Relaxed structures from a DFT study of Zn on Rh's site at the intrinsic stacking fault on (111) in Rh (Fm-3m)

They can include metastable forms and reference structures, such as a clean host or a free molecule. Learned potentials proposed many of the starting structures, and made any amorphous part.

A guest at one site (Rh131Zn), relaxed in r2SCAN:
132
Lattice="8.0634 -4.6554 0 0 9.3109 0 0 0 24.1441" pbc="T T T"
Rh 4.032 -2.327 -0.001
Rh 6.719 -2.328 -0.001
Rh 5.375 0 -0.001
Rh 4.032 2.328 -0.001
Rh 6.719 2.328 -0.001
Rh 0 4.655 -0.001
Rh 2.687 4.655 -0.001
Rh 5.376 4.655 -0.001
Rh 1.344 6.983 -0.001
Rh 5.375 -3.103 2.193
Rh 1.344 -0.776 2.193
Rh 4.034 -0.777 2.195
Rh 6.719 -0.776 2.193
Rh 0 1.552 2.193
Rh 2.688 1.552 2.193
Rh 5.376 1.553 2.193
Rh 1.344 3.882 2.195
Rh 4.033 3.879 2.193
Rh 6.718 3.878 2.195
Rh 0 6.207 2.193
Rh 2.687 6.207 2.193
Rh 2.689 -1.551 4.385
Rh 5.379 -1.554 4.394
Rh 1.344 0.776 4.393
Rh 4.031 0.774 4.385
Rh 6.72 0.776 4.387
Rh 0.002 3.104 4.385
Rh 2.686 3.104 4.385
Rh 5.372 3.102 4.394
Rh 8.062 3.105 4.385
Rh 1.344 5.435 4.394
Rh 4.032 5.431 4.387
Rh 6.72 5.43 4.385
Rh 6.714 -2.325 6.578
Rh 0 0 6.587
Rh 2.687 0 6.587
Rh 5.374 0.002 6.587
Rh 8.062 -0.002 6.587
Rh 1.344 2.327 6.587
Rh 4.037 2.331 6.578
Rh 6.722 2.328 6.587
Rh 2.689 4.653 6.587
Rh 5.377 4.658 6.587
Rh 1.344 6.977 6.578
Rh 4.029 6.983 6.587
Rh 5.378 -3.102 8.78
Rh 1.344 -0.774 8.778
Rh 4.025 -0.772 8.78
Rh 6.719 -0.779 8.78
Rh 0.002 1.551 8.778
Rh 2.686 1.551 8.778
Rh 5.373 1.554 8.78
Rh 1.344 3.872 8.78
Rh 4.032 3.876 8.78
Rh 6.726 3.883 8.78
Rh 0.003 6.208 8.78
Rh 2.685 6.208 8.78
Rh 5.377 -1.552 10.969
Rh 2.692 -1.547 10.967
Zn 1.344 0.776 10.973
Rh 4.03 0.769 10.967
Rh 6.72 0.776 10.967
Rh 0.007 3.105 10.967
Rh 2.681 3.105 10.967
Rh 5.374 3.103 10.969
Rh 8.059 3.109 10.967
Rh 1.344 5.433 10.969
Rh 4.032 5.431 10.967
Rh 6.722 5.425 10.967
Rh 5.379 -3.103 13.174
Rh 1.344 -0.777 13.167
Rh 4.032 -0.776 13.174
Rh 6.721 -0.779 13.174
Rh -0.001 1.552 13.167
Rh 2.689 1.552 13.167
Rh 5.372 1.553 13.174
Rh 1.344 3.88 13.174
Rh 4.031 3.876 13.174
Rh 6.719 3.879 13.174
Rh 0.002 6.21 13.174
Rh 2.685 6.21 13.174
Rh 1.344 0.776 15.347
Rh 6.72 -3.88 15.365
Rh 2.688 -1.551 15.365
Rh 5.375 -1.552 15.363
Rh 4.031 0.775 15.365
Rh 6.72 0.776 15.363
Rh 0.001 3.104 15.365
Rh 2.687 3.104 15.365
Rh 5.376 3.104 15.363
Rh 1.344 5.431 15.363
Rh 4.032 5.431 15.363
Rh 0 7.76 15.365
Rh 4.031 -2.327 17.554
Rh 6.719 -2.327 17.557
Rh 0.002 0.001 17.554
Rh 2.686 0.001 17.554
Rh 5.375 0 17.554
Rh 1.344 2.325 17.554
Rh 4.032 2.328 17.557
Rh 6.72 2.329 17.554
Rh 0.001 4.655 17.554
Rh 2.687 4.655 17.554
Rh 5.377 4.655 17.554
Rh 1.344 6.982 17.557
Rh 5.375 -3.103 19.752
Rh 1.344 -0.776 19.754
Rh 4.032 -0.776 19.752
Rh 6.719 -0.776 19.752
Rh 0 1.552 19.754
Rh 2.688 1.552 19.754
Rh 5.376 1.552 19.752
Rh 1.344 3.88 19.752
Rh 4.032 3.88 19.752
Rh 6.72 3.88 19.752
Rh 0 6.207 19.752
Rh 2.688 6.207 19.752
Rh 6.719 -3.88 21.948
Rh 2.688 -1.552 21.948
Rh 5.375 -1.551 21.948
Rh 1.344 0.776 21.948
Rh 4.032 0.776 21.948
Rh 6.72 0.776 21.948
Rh 0 3.104 21.948
Rh 2.688 3.104 21.948
Rh 5.377 3.104 21.948
Rh 1.344 5.43 21.948
Rh 4.032 5.431 21.948
Rh 0 7.759 21.948
Rh 0.001 0 24.142
Rh 2.687 0 24.142
Rh 1.344 2.327 24.142

A guest at one site (Rh131Zn), relaxed in r2SCAN:
132
Lattice="8.0634 -4.6554 0 0 9.3109 0 0 0 24.1441" pbc="T T T"
Rh 4.031 -2.328 -0.001
Rh 6.72 -2.327 -0.001
Rh 2.688 0.001 -0.001
Rh 5.377 -0.001 -0.001
Rh 1.344 2.327 -0.001
Rh 4.031 2.327 -0.001
Rh 6.719 2.328 -0.001
Rh 0 4.655 -0.001
Rh 2.688 4.657 -0.001
Rh 5.376 4.655 -0.001
Rh 8.062 4.655 -0.001
Rh 1.344 6.983 -0.001
Rh 5.376 -3.104 2.193
Rh 8.062 -3.105 2.189
Rh 4.033 -0.776 2.189
Rh 6.724 -0.778 2.2
Rh 2.688 1.552 2.195
Rh 5.377 1.551 2.189
Rh 1.345 3.881 2.189
Rh 4.031 3.881 2.189
Rh 6.716 3.877 2.2
Rh 0 6.207 2.193
Rh 2.688 6.212 2.2
Rh 1.342 8.535 2.189
Rh 6.723 -3.876 4.389
Rh 5.371 -1.551 4.389
Rh 8.061 -1.55 4.381
Rh 1.345 0.777 4.385
Rh 4.03 0.777 4.385
Rh 6.717 0.779 4.389
Rh 2.688 3.102 4.385
Rh 5.378 3.105 4.381
Rh 1.343 5.427 4.389
Rh 4.033 5.427 4.389
Rh 0.004 7.76 4.389
Rh 2.688 7.756 4.381
Rh 6.719 -2.324 6.587
Rh 0.006 0.003 6.59
Rh 2.688 -0.004 6.578
Rh 5.37 0.003 6.59
Rh 8.06 -0.001 6.587
Rh 1.341 2.329 6.578
Rh 4.035 2.329 6.578
Rh 6.72 2.331 6.587
Rh 2.688 4.648 6.59
Rh 5.379 4.654 6.587
Rh 1.347 6.981 6.587
Rh 4.029 6.981 6.587
Rh 5.376 -3.104 8.777
Rh 1.348 -0.769 8.778
Rh 4.027 -0.769 8.778
Rh 6.72 -0.776 8.779
Rh 0.008 1.553 8.778
Zn 2.688 1.552 8.765
Rh 5.368 1.553 8.778
Rh 1.347 3.872 8.778
Rh 4.028 3.872 8.778
Rh 6.719 3.879 8.779
Rh 0 6.207 8.777
Rh 2.688 6.208 8.779
Rh 2.688 -1.552 10.962
Rh 5.376 -1.549 10.965
Rh 1.349 0.779 10.965
Rh 4.026 0.779 10.965
Rh 6.717 0.774 10.965
Rh 0 3.104 10.962
Rh 2.688 3.097 10.965
Rh 5.375 3.104 10.962
Rh 8.063 3.107 10.965
Rh 1.347 5.43 10.965
Rh 4.029 5.43 10.965
Rh 6.722 5.429 10.965
Rh 5.376 -3.104 13.176
Rh 1.344 -0.777 13.175
Rh 4.032 -0.777 13.175
Rh 6.718 -0.775 13.176
Rh -0.001 1.552 13.175
Rh 2.688 1.552 13.162
Rh 5.376 1.552 13.175
Rh 1.343 3.88 13.175
Rh 4.033 3.88 13.175
Rh 6.721 3.88 13.176
Rh 0 6.207 13.176
Rh 2.688 6.206 13.176
Rh 6.719 -3.879 15.364
Rh 2.688 -1.552 15.366
Rh 5.375 -1.552 15.364
Rh 1.344 0.776 15.363
Rh 4.032 0.776 15.363
Rh 6.72 0.777 15.364
Rh 0 3.104 15.366
Rh 2.688 3.104 15.363
Rh 5.376 3.104 15.366
Rh 1.343 5.431 15.364
Rh 4.032 5.431 15.364
Rh 0 7.758 15.364
Rh 4.031 -2.327 17.557
Rh 6.721 -2.328 17.557
Rh 0 0 17.555
Rh 2.688 0.001 17.556
Rh 5.375 0 17.555
Rh 1.345 2.327 17.556
Rh 4.031 2.327 17.556
Rh 6.718 2.328 17.557
Rh 0.001 4.655 17.557
Rh 2.688 4.655 17.555
Rh 5.375 4.655 17.557
Rh 1.344 6.984 17.557
Rh 5.376 -3.104 19.754
Rh 1.344 -0.777 19.753
Rh 4.032 -0.777 19.753
Rh 6.719 -0.776 19.755
Rh -0.001 1.552 19.753
Rh 2.688 1.552 19.755
Rh 5.376 1.552 19.753
Rh 1.343 3.88 19.753
Rh 4.032 3.88 19.753
Rh 6.72 3.88 19.755
Rh 0 6.207 19.754
Rh 2.688 6.207 19.755
Rh 6.72 -3.88 21.949
Rh 2.688 -1.552 21.949
Rh 5.375 -1.551 21.949
Rh 1.344 0.776 21.946
Rh 4.031 0.776 21.946
Rh 6.719 0.776 21.949
Rh 0 3.104 21.949
Rh 2.688 3.103 21.946
Rh 5.376 3.104 21.949
Rh 1.344 5.431 21.949
Rh 4.032 5.431 21.949
Rh 0 7.759 21.949

A guest at one site (Rh131Zn), relaxed in r2SCAN:
132
Lattice="8.0634 -4.6554 0 0 9.3109 0 0 0 24.1441" pbc="T T T"
Rh 4.035 -2.33 0.005
Rh 0 0 0.001
Rh 5.376 0 -0.002
Rh 4.028 2.326 0.005
Rh 0 4.659 0.005
Rh 2.688 4.655 -0.002
Rh 5.373 -3.102 2.187
Rh 1.343 -0.775 2.191
Rh 4.029 -0.772 2.194
Rh 6.718 -0.78 2.194
Rh 0 1.551 2.191
Rh 2.69 1.553 2.187
Rh 5.38 1.552 2.194
Rh 1.346 3.875 2.194
Rh 4.035 3.883 2.194
Rh 6.721 3.88 2.191
Rh 0 6.204 2.187
Rh 2.683 6.208 2.194
Rh 6.72 -3.88 4.382
Rh 5.372 -1.554 4.388
Rh 2.682 -1.549 4.392
Rh 1.344 0.776 4.382
Rh 4.032 0.78 4.388
Rh 6.723 0.774 4.388
Rh 0 3.097 4.392
Rh 2.691 3.102 4.388
Rh 5.381 3.107 4.392
Rh 1.34 5.429 4.388
Rh 4.032 5.435 4.388
Rh 0 7.759 4.382
Rh 4.031 -2.327 6.584
Rh 6.721 -2.331 6.584
Zn 0 0 6.579
Rh 2.684 0 6.584
Rh 5.376 0 6.584
Rh 1.342 2.325 6.584
Rh 4.032 2.328 6.584
Rh 6.721 2.331 6.584
Rh 0 4.655 6.584
Rh 2.688 4.655 6.584
Rh 5.379 4.656 6.584
Rh 1.342 6.986 6.584
Rh 5.38 -3.106 8.77
Rh 1.34 -0.774 8.779
Rh 4.031 -0.78 8.774
Rh 6.724 -0.774 8.774
Rh 0 1.548 8.779
Rh 2.683 1.549 8.77
Rh 5.372 1.555 8.774
Rh 1.34 3.881 8.774
Rh 4.032 3.875 8.774
Rh 6.723 3.882 8.779
Rh 0 6.213 8.77
Rh 2.691 6.21 8.774
Rh 6.719 -3.879 10.969
Rh 2.688 -1.552 10.973
Rh 5.378 -1.552 10.963
Rh 1.345 0.776 10.969
Rh 4.03 0.774 10.963
Rh 6.718 0.778 10.963
Rh 0 3.103 10.973
Rh 2.685 3.103 10.963
Rh 5.376 3.104 10.973
Rh 1.345 5.434 10.963
Rh 4.033 5.429 10.963
Rh 0 7.758 10.969
Rh 5.373 -3.102 13.178
Rh 1.345 -0.776 13.176
Rh 4.031 -0.776 13.173
Rh 6.72 -0.777 13.173
Rh 0 1.553 13.176
Rh 2.69 1.553 13.178
Rh 5.376 1.553 13.173
Rh 1.343 3.878 13.173
Rh 4.033 3.88 13.173
Rh 6.719 3.879 13.176
Rh 0 6.204 13.178
Rh 2.687 6.208 13.173
Rh 6.719 -3.879 15.364
Rh 2.689 -1.553 15.366
Rh 5.377 -1.552 15.364
Rh 1.344 0.776 15.364
Rh 4.031 0.775 15.364
Rh 6.719 0.777 15.364
Rh 0 3.105 15.366
Rh 2.687 3.104 15.364
Rh 5.374 3.103 15.366
Rh 1.345 5.432 15.364
Rh 4.032 5.43 15.364
Rh 0 7.759 15.364
Rh 4.032 -2.328 17.558
Rh 6.719 -2.328 17.557
Rh 0 0 17.556
Rh 2.688 0 17.557
Rh 5.376 0 17.557
Rh 1.344 2.327 17.557
Rh 4.032 2.328 17.558
Rh 6.72 2.328 17.557
Rh 0 4.655 17.558
Rh 2.688 4.655 17.557
Rh 5.376 4.656 17.557
Rh 1.343 6.983 17.557
Rh 5.376 -3.104 19.755
Rh 1.344 -0.776 19.752
Rh 4.032 -0.776 19.755
Rh 6.72 -0.776 19.755
Rh 0 1.552 19.752
Rh 2.688 1.552 19.755
Rh 5.376 1.552 19.755
Rh 1.344 3.88 19.755
Rh 4.032 3.879 19.755
Rh 6.72 3.88 19.752
Rh 0 6.207 19.755
Rh 2.688 6.207 19.755
Rh 6.72 -3.88 21.948
Rh 2.688 -1.552 21.949
Rh 5.375 -1.552 21.949
Rh 1.343 0.776 21.948
Rh 4.032 0.776 21.949
Rh 6.72 0.775 21.949
Rh 0 3.104 21.949
Rh 2.688 3.104 21.949
Rh 5.375 3.103 21.949
Rh 1.344 5.431 21.949
Rh 4.031 5.432 21.949
Rh 0 7.76 21.948
Rh 6.72 -2.327 24.139
Rh 2.688 -0.001 24.139
Rh 1.343 2.329 24.139
Rh 6.718 2.328 24.139
Rh 5.375 4.654 24.139
Rh 1.345 6.983 24.139

A guest at one site (Rh131Zn), relaxed in r2SCAN:
132
Lattice="8.0634 -4.6554 0 0 9.3109 0 0 0 24.1441" pbc="T T T"
Rh 6.72 -2.324 0
Rh 0.006 0.003 0.003
Rh 5.37 0.003 0.003
Rh 8.06 -0.002 0
Rh 6.72 2.332 0
Rh 2.688 4.649 0.003
Rh 5.379 4.653 0
Rh 1.347 6.981 0
Rh 4.028 6.981 0
Rh 5.376 -3.104 2.192
Rh 1.346 -0.772 2.192
Rh 4.03 -0.772 2.192
Rh 6.72 -0.776 2.192
Rh 0.004 1.552 2.192
Zn 2.688 1.552 2.194
Rh 5.371 1.552 2.192
Rh 1.346 3.876 2.192
Rh 4.029 3.876 2.192
Rh 6.719 3.879 2.192
Rh 0 6.207 2.192
Rh 2.688 6.207 2.192
Rh 5.38 -1.55 4.385
Rh 2.688 -1.545 4.381
Rh 1.344 0.776 4.391
Rh 4.032 0.776 4.391
Rh 6.72 0.772 4.385
Rh 0.006 3.1 4.381
Rh 2.688 3.104 4.391
Rh 5.37 3.1 4.381
Rh 8.059 3.105 4.385
Rh 1.347 5.434 4.385
Rh 4.028 5.434 4.385
Rh 6.719 5.427 4.385
Rh 4.034 -2.323 6.582
Rh 6.723 -2.332 6.582
Rh 2.688 0.001 6.584
Rh 5.378 -0.001 6.59
Rh 1.345 2.327 6.584
Rh 4.031 2.327 6.584
Rh 6.716 2.324 6.582
Rh 0.005 4.655 6.582
Rh 2.688 4.658 6.59
Rh 5.37 4.655 6.582
Rh 8.061 4.654 6.59
Rh 1.342 6.988 6.582
Rh 5.376 -3.104 8.776
Rh 1.345 -0.777 8.779
Rh 4.031 -0.777 8.779
Rh 6.717 -0.774 8.769
Rh -0.001 1.553 8.779
Rh 2.688 1.552 8.772
Rh 5.376 1.553 8.779
Rh 1.342 3.879 8.779
Rh 4.033 3.879 8.779
Rh 6.722 3.881 8.769
Rh 0 6.207 8.776
Rh 2.688 6.204 8.769
Rh 6.72 -3.879 10.965
Rh 2.688 -1.551 10.964
Rh 5.375 -1.552 10.965
Rh 1.344 0.776 10.965
Rh 4.032 0.776 10.965
Rh 6.719 0.776 10.965
Rh 0 3.103 10.964
Rh 2.688 3.103 10.965
Rh 5.375 3.103 10.964
Rh 1.344 5.431 10.965
Rh 4.032 5.431 10.965
Rh 0 7.759 10.965
Rh 5.376 -3.104 13.173
Rh 1.344 -0.776 13.176
Rh 4.032 -0.776 13.176
Rh 6.719 -0.776 13.176
Rh 0 1.552 13.176
Rh 2.688 1.552 13.173
Rh 5.376 1.552 13.176
Rh 1.344 3.88 13.176
Rh 4.032 3.88 13.176
Rh 6.72 3.88 13.176
Rh 0 6.207 13.173
Rh 2.688 6.207 13.176
Rh 6.719 -3.88 15.366
Rh 2.688 -1.552 15.365
Rh 5.376 -1.552 15.366
Rh 1.344 0.776 15.363
Rh 4.031 0.776 15.363
Rh 6.72 0.775 15.366
Rh 0 3.104 15.365
Rh 2.688 3.103 15.363
Rh 5.376 3.104 15.365
Rh 1.344 5.432 15.366
Rh 4.032 5.432 15.366
Rh -0.001 7.759 15.366
Rh 4.031 -2.328 17.557
Rh 6.72 -2.328 17.557
Rh 0 0 17.558
Rh 2.688 0 17.557
Rh 5.376 0 17.558
Rh 1.344 2.328 17.557
Rh 4.032 2.328 17.557
Rh 6.719 2.328 17.557
Rh 0 4.655 17.557
Rh 2.688 4.655 17.558
Rh 5.376 4.655 17.557
Rh 1.344 6.983 17.557
Rh 5.376 -3.104 19.754
Rh 1.343 -0.776 19.751
Rh 4.033 -0.776 19.751
Rh 6.723 -0.778 19.761
Rh -0.001 1.551 19.751
Rh 2.688 1.552 19.757
Rh 5.376 1.551 19.751
Rh 1.344 3.88 19.751
Rh 4.031 3.88 19.751
Rh 6.716 3.878 19.761
Rh 0 6.207 19.754
Rh 2.688 6.211 19.761
Rh 8.06 -1.55 21.942
Rh 1.346 0.777 21.948
Rh 4.03 0.777 21.948
Rh 2.688 3.102 21.948
Rh 5.379 3.105 21.942
Rh 2.688 7.755 21.942
Rh 6.723 -3.876 21.95
Rh 5.371 -1.551 21.95
Rh 6.716 0.78 21.95
Rh 1.342 5.427 21.95
Rh 4.033 5.427 21.95
Rh 0.005 7.76 21.95
Rh 2.688 0.001 24.139
Rh 1.344 2.327 24.139
Rh 4.031 2.327 24.139

A guest at one site (Rh131Zn), relaxed in r2SCAN:
132
Lattice="8.0634 -4.6554 0 0 9.3109 0 0 0 24.1441" pbc="T T T"
Rh 4.032 -2.328 -0.002
Rh 6.721 -2.331 -0.002
Zn 0 0 -0.002
Rh 2.684 0 -0.002
Rh 5.376 0 -0.002
Rh 1.342 2.325 -0.002
Rh 4.032 2.328 -0.002
Rh 6.721 2.331 -0.002
Rh 0 4.655 -0.002
Rh 2.688 4.655 -0.002
Rh 5.379 4.655 -0.002
Rh 1.342 6.986 -0.002
Rh 5.381 -3.107 2.187
Rh 1.343 -0.775 2.197
Rh 4.031 -0.78 2.191
Rh 6.723 -0.774 2.191
Rh 2.682 1.548 2.187
Rh 0 1.55 2.197
Rh 5.372 1.554 2.191
Rh 1.34 3.881 2.191
Rh 4.032 3.875 2.191
Rh 6.721 3.88 2.197
Rh 0 6.214 2.187
Rh 2.691 6.21 2.191
Rh 6.721 -3.88 4.388
Rh 2.692 -1.554 4.393
Rh 5.381 -1.553 4.385
Rh 1.343 0.775 4.388
Rh 4.028 0.772 4.385
Rh 6.718 0.781 4.385
Rh 0 3.108 4.393
Rh 2.683 3.102 4.385
Rh 5.371 3.101 4.393
Rh 1.346 5.436 4.385
Rh 4.035 5.427 4.385
Rh 0 7.76 4.388
Rh 4.028 -2.326 6.577
Rh 6.718 -2.328 6.587
Rh 0 0 6.581
Rh 2.688 0.001 6.587
Rh 5.376 0 6.584
Rh 1.345 2.327 6.587
Rh 4.035 2.33 6.577
Rh 6.72 2.327 6.587
Rh 0 4.651 6.577
Rh 2.688 4.655 6.584
Rh 5.375 4.657 6.587
Rh 1.343 6.982 6.587
Rh 5.374 -3.103 8.775
Rh 1.343 -0.776 8.776
Rh 4.032 -0.776 8.776
Rh 6.72 -0.776 8.776
Rh 0 1.551 8.776
Rh 2.69 1.553 8.775
Rh 5.375 1.552 8.776
Rh 1.344 3.88 8.776
Rh 4.032 3.879 8.776
Rh 6.72 3.88 8.776
Rh 0 6.205 8.775
Rh 2.688 6.207 8.776
Rh 6.72 -3.88 10.967
Rh 2.687 -1.552 10.965
Rh 5.375 -1.552 10.965
Rh 1.344 0.776 10.967
Rh 4.032 0.776 10.965
Rh 6.72 0.776 10.965
Rh 0 3.103 10.965
Rh 2.688 3.103 10.965
Rh 5.376 3.104 10.965
Rh 1.344 5.431 10.965
Rh 4.032 5.432 10.965
Rh 0 7.759 10.967
Rh 5.376 -3.104 13.176
Rh 1.344 -0.776 13.174
Rh 4.032 -0.776 13.176
Rh 6.72 -0.776 13.176
Rh 0 1.551 13.174
Rh 2.687 1.552 13.176
Rh 5.375 1.552 13.176
Rh 1.344 3.88 13.176
Rh 4.032 3.879 13.176
Rh 6.72 3.88 13.174
Rh 0 6.208 13.176
Rh 2.688 6.208 13.176
Rh 6.72 -3.88 15.365
Rh 2.69 -1.553 15.366
Rh 5.375 -1.552 15.365
Rh 1.343 0.776 15.365
Rh 4.032 0.776 15.365
Rh 6.72 0.776 15.365
Rh 0 3.106 15.366
Rh 2.688 3.104 15.365
Rh 5.374 3.103 15.366
Rh 1.344 5.431 15.365
Rh 4.032 5.432 15.365
Rh 0 7.76 15.365
Rh 4.035 -2.33 17.564
Rh 6.72 -2.327 17.554
Rh 0 0 17.56
Rh 2.688 -0.001 17.554
Rh 5.376 0 17.557
Rh 1.343 2.328 17.554
Rh 4.028 2.326 17.564
Rh 6.718 2.328 17.554
Rh 0 4.66 17.564
Rh 2.688 4.655 17.557
Rh 5.375 4.654 17.554
Rh 1.345 6.983 17.554
Rh 5.371 -3.101 19.748
Rh 2.692 1.554 19.748
Rh 0 6.202 19.748
Rh 1.343 -0.775 19.753
Rh 4.028 -0.772 19.756
Rh 6.718 -0.781 19.756
Rh 0 1.551 19.753
Rh 5.381 1.553 19.756
Rh 1.346 3.874 19.756
Rh 4.035 3.883 19.756
Rh 6.721 3.88 19.753
Rh 2.683 6.208 19.756
Rh 6.721 -3.88 21.944
Rh 1.343 0.775 21.944
Rh 0 7.76 21.944
Rh 5.372 -1.554 21.95
Rh 2.682 -1.548 21.954
Rh 4.031 0.78 21.95
Rh 6.723 0.774 21.95
Rh 0 3.097 21.954
Rh 2.691 3.101 21.95
Rh 5.381 3.107 21.954
Rh 1.34 5.429 21.95
Rh 4.032 5.436 21.95
